Relaxed crystal structures

Mo2SiO6 (C2/m), relaxed in r2SCAN:
{"group": "C2/m", "cell": {"a": 27.024, "b": 3.843, "c": 3.897, "beta": 97.31}, "sites": [["Mo", "4i", 0.0426, 0, 0.3032], ["Mo", "4i", 0.2918, 0, 0.0445], ["Si", "4i", 0.3748, 0, 0.5678], ["O", "4i", 0.0375, 0, 0.8001], ["O", "4i", 0.1163, 0, 0.3806], ["O", "4i", 0.2106, 0, 0.9546], ["O", "4i", 0.3114, 0, 0.5668], ["O", "4i", 0.3665, 0, 0.1252], ["O", "4i", 0.4388, 0, 0.6715]]}

Mo2SiO6 (P42/mnm), relaxed in r2SCAN:
{"group": "P4_2/mnm", "cell": {"a": 4.613, "c": 8.368}, "sites": [["Si", "2a", 0, 0, 0], ["Mo", "4e", 0, 0, 0.3515], ["O", "4f", 0.2645, 0.2645, 0], ["O", "8j", 0.3092, 0.3092, 0.3438]]}

Mo2SiO6 (P21/c), relaxed in r2SCAN:
{"group": "P2_1/c", "cell": {"a": 5.642, "b": 4.944, "c": 14.195, "beta": 100.72}, "sites": [["Mo", "4e", 0.951, 0.3458, 0.8383], ["Mo", "4e", 0.3864, 0.3337, 0.831], ["Si", "4e", 0.2384, 0.8051, 0.9612], ["O", "4e", 0.9846, 0.6578, 0.9196], ["O", "4e", 0.4388, 0.6482, 0.9148], ["O", "4e", 0.2178, 0.1227, 0.9232], ["O", "4e", 0.707, 0.1935, 0.9207], ["O", "4e", 0.122, 0.5266, 0.746], ["O", "4e", 0.6385, 0.5195, 0.7589]]}

Mo2SiO6 (P21), relaxed in r2SCAN:
{"group": "P2_1", "cell": {"a": 5.685, "b": 4.838, "c": 30.282, "beta": 87.53}, "sites": [["Mo", "2a", 0.347, 0.9853, 0.2729], ["Mo", "2a", 0.824, 0.5045, 0.2742], ["Mo", "2a", 0.5522, 0.0104, 0.1998], ["Mo", "2a", 0.0485, 0.4913, 0.2019], ["Mo", "2a", 0.8748, 0.9918, 0.1154], ["Mo", "2a", 0.3729, 0.5083, 0.1155], ["Mo", "2a", 0.0879, 0.0078, 0.0427], ["Mo", "2a", 0.5875, 0.492, 0.0428], ["Si", "2a", 0.964, 0.0179, 0.3421], ["Si", "2a", 0.6258, 0.7652, 0.4131], ["Si", "2a", 0.3206, 0.2701, 0.3988], ["Si", "2a", 0.9515, 0.4748, 0.4723], ["O", "2a", 0.6092, 0.2311, 0.2529], ["O", "2a", 0.1167, 0.2843, 0.2573], ["O", "2a", 0.2736, 0.7824, 0.2204], ["O", "2a", 0.7724, 0.7257, 0.2196], ["O", "2a", 0.5474, 0.7347, 0.2958], ["O", "2a", 0.0358, 0.8057, 0.301], ["O", "2a", 0.3505, 0.3028, 0.1753], ["O", "2a", 0.8526, 0.2028, 0.1755], ["O", "2a", 0.1529, 0.221, 0.0966], ["O", "2a", 0.6527, 0.2798, 0.0968], ["O", "2a", 0.8085, 0.7794, 0.0615], ["O", "2a", 0.3083, 0.7205, 0.0614], ["O", "2a", 0.0712, 0.7012, 0.1415], ["O", "2a", 0.5709, 0.8005, 0.1406], ["O", "2a", 0.8906, 0.3005, 0.0172], ["O", "2a", 0.3906, 0.2001, 0.0172], ["O", "2a", 0.8058, 0.2752, 0.3298], ["O", "2a", 0.8596, 0.8396, 0.3832], ["O", "2a", 0.2319, 0.1342, 0.3526], ["O", "2a", 0.4572, 0.5537, 0.3882], ["O", "2a", 0.4825, 0.0482, 0.4234], ["O", "2a", 0.0917, 0.3397, 0.4302], ["O", "2a", 0.7086, 0.6159, 0.4576], ["O", "2a", 0.8948, 0.2218, 0.5065]]}

Mo2SiO6 (P21), relaxed in r2SCAN:
{"group": "P2_1", "cell": {"a": 5.585, "b": 4.813, "c": 30.798, "beta": 88.66}, "sites": [["Mo", "2a", 0.7787, 0.9938, 0.2779], ["Mo", "2a", 0.3497, -0.0097, 0.277], ["Mo", "2a", 0.0491, 0.492, 0.2011], ["Mo", "2a", 0.6041, 0.4779, 0.1959], ["Mo", "2a", 0.3163, 0.9764, 0.1217], ["Mo", "2a", 0.8747, -0.0062, 0.1162], ["Mo", "2a", 0.5858, 0.492, 0.0422], ["Mo", "2a", 0.1448, 0.4765, 0.037], ["Si", "2a", 0.1152, 0.4776, 0.3393], ["Si", "2a", 0.4174, 0.2206, 0.4125], ["Si", "2a", 0.7368, 0.726, 0.3969], ["Si", "2a", 0.057, 0.9667, 0.4723], ["O", "2a", 0.5532, 0.2053, 0.3127], ["O", "2a", 0.5754, 0.7528, 0.2417], ["O", "2a", 0.052, 0.7726, 0.2479], ["O", "2a", 0.0623, 0.2116, 0.308], ["O", "2a", 0.8111, 0.2513, 0.2332], ["O", "2a", 0.8412, 0.7074, 0.1625], ["O", "2a", 0.324, 0.6882, 0.1672], ["O", "2a", 0.3269, 0.2706, 0.229], ["O", "2a", 0.0812, 0.209, 0.1551], ["O", "2a", 0.1093, 0.762, 0.0825], ["O", "2a", 0.5949, 0.783, 0.0879], ["O", "2a", 0.5959, 0.1853, 0.1498], ["O", "2a", 0.3507, 0.2618, 0.0761], ["O", "2a", 0.3796, 0.7077, 0.0031], ["O", "2a", 0.8642, 0.6863, 0.0085], ["O", "2a", 0.8665, 0.2826, 0.071], ["O", "2a", 0.302, 0.6944, 0.3182], ["O", "2a", 0.2036, 0.3585, 0.3853], ["O", "2a", 0.865, 0.6575, 0.3492], ["O", "2a", 0.5274, 0.947, 0.3893], ["O", "2a", 0.628, 0.4466, 0.4186], ["O", "2a", 0.9289, 0.8604, 0.4289], ["O", "2a", 0.307, 0.1182, 0.4589], ["O", "2a", 0.1057, 0.6966, 0.5022]]}

Mo2SiO6 (P21), relaxed in r2SCAN:
{"group": "P2_1", "cell": {"a": 5.566, "b": 4.928, "c": 30.313, "beta": 93.28}, "sites": [["Mo", "2a", 0.4521, 0.9899, 0.2715], ["Mo", "2a", 0.9775, 0.5049, 0.2761], ["Mo", "2a", 0.6492, 0.0097, 0.2011], ["Mo", "2a", 0.1437, 0.492, 0.2], ["Mo", "2a", 0.9282, 0.9908, 0.1153], ["Mo", "2a", 0.4287, 0.5076, 0.1154], ["Mo", "2a", 0.1082, 0.008, 0.0426], ["Mo", "2a", 0.6081, 0.4917, 0.0427], ["Si", "2a", 0.6249, 0.7799, 0.3565], ["Si", "2a", 0.2863, 0.2906, 0.367], ["Si", "2a", 0.9908, 0.9784, 0.4301], ["Si", "2a", 0.6665, 0.2515, 0.4966], ["O", "2a", 0.7403, 0.2144, 0.2572], ["O", "2a", 0.2383, 0.2801, 0.254], ["O", "2a", 0.37, 0.7845, 0.2179], ["O", "2a", 0.8691, 0.7075, 0.2205], ["O", "2a", 0.6872, 0.7091, 0.3057], ["O", "2a", 0.1824, 0.7791, 0.2924], ["O", "2a", 0.4412, 0.3061, 0.1758], ["O", "2a", 0.9428, 0.19, 0.1758], ["O", "2a", 0.2052, 0.2128, 0.097], ["O", "2a", 0.7052, 0.2862, 0.0971], ["O", "2a", 0.8311, 0.7864, 0.0609], ["O", "2a", 0.3316, 0.7132, 0.0611], ["O", "2a", 0.1295, 0.6913, 0.14], ["O", "2a", 0.6333, 0.8061, 0.1408], ["O", "2a", 0.9046, 0.3066, 0.0176], ["O", "2a", 0.405, 0.1922, 0.0177], ["O", "2a", 0.0546, 0.3229, 0.3343], ["O", "2a", 0.4384, 0.5686, 0.3765], ["O", "2a", 0.4885, 0.0782, 0.3466], ["O", "2a", 0.8581, 0.8116, 0.3897], ["O", "2a", 0.2063, 0.1665, 0.4133], ["O", "2a", 0.1155, 0.7703, 0.4656], ["O", "2a", 0.7845, 0.1577, 0.4517], ["O", "2a", 0.5364, 0.541, 0.4887]]}

Mo2SiO6 (C2/m), relaxed in r2SCAN:
{"group": "C2/m", "cell": {"a": 4.814, "b": 8.091, "c": 4.387, "beta": 88.26}, "sites": [["Si", "2a", 0, 0, 0], ["Mo", "4h", 0, 0.3464, 0.5], ["O", "4i", 0.3029, 0, 0.2245], ["O", "8j", 0.8424, 0.1552, 0.2375]]}

Mo2SiO6 (Pnma), relaxed in r2SCAN:
{"group": "Pbnm", "cell": {"a": 5.029, "b": 9.654, "c": 8.314}, "sites": [["Mo", "8d", 0.8985, 0.1469, 0.0946], ["Si", "4c", 0.3834, 0.9493, 0.25], ["O", "4c", 0.6793, 0.0177, 0.25], ["O", "4c", 0.4205, 0.7793, 0.25], ["O", "8d", 0.2137, 0.9928, 0.0911], ["O", "8d", 0.6039, 0.2542, 0.0661]]}

Mo2SiO6 (P21), relaxed in r2SCAN:
{"group": "P2_1", "cell": {"a": 4.927, "b": 4.908, "c": 35.345, "beta": 90.52}, "sites": [["Mo", "2a", 0.7513, 0.4667, 0.0225], ["Mo", "2a", 0.2539, -0.0337, 0.0623], ["Mo", "2a", 0.756, 0.4664, 0.0931], ["Mo", "2a", 0.2596, -0.0318, 0.1328], ["Mo", "2a", 0.762, 0.4666, 0.1781], ["Mo", "2a", 0.264, -0.0378, 0.2171], ["Mo", "2a", 0.7593, 0.4646, 0.2489], ["Mo", "2a", 0.2822, 0, 0.2873], ["Si", "2a", 0.0596, 0.529, 0.3314], ["Si", "2a", 0.5561, 0.7107, 0.3757], ["Si", "2a", 0.4572, 0.2125, 0.4249], ["Si", "2a", 0.9599, 0.1142, 0.4749], ["O", "2a", 0.0462, 0.1735, 0.0202], ["O", "2a", 0.4568, 0.7594, 0.0202], ["O", "2a", 0.5324, 0.243, 0.058], ["O", "2a", 0.9752, 0.6903, 0.0581], ["O", "2a", 0.0351, 0.1905, 0.0974], ["O", "2a", 0.4774, 0.7426, 0.0975], ["O", "2a", 0.5532, 0.2572, 0.1352], ["O", "2a", 0.9627, 0.6735, 0.1355], ["O", "2a", 0.0579, 0.1752, 0.1756], ["O", "2a", 0.4649, 0.7555, 0.1758], ["O", "2a", 0.548, 0.238, 0.2135], ["O", "2a", 0.9791, 0.6943, 0.2143], ["O", "2a", 0.0561, 0.2, 0.2524], ["O", "2a", 0.481, 0.7387, 0.2537], ["O", "2a", 0.5629, 0.2346, 0.2878], ["O", "2a", 0.9769, 0.6789, 0.2918], ["O", "2a", 0.1004, 0.2093, 0.3291], ["O", "2a", 0.8558, 0.6132, 0.365], ["O", "2a", 0.3543, 0.7002, 0.3383], ["O", "2a", 0.4279, 0.5152, 0.4075], ["O", "2a", 0.5654, 1.0157, 0.3919], ["O", "2a", 0.6668, 0.2163, 0.4602], ["O", "2a", 0.166, 0.1139, 0.4398], ["O", "2a", 0.9332, 0.8095, 0.4914]]}
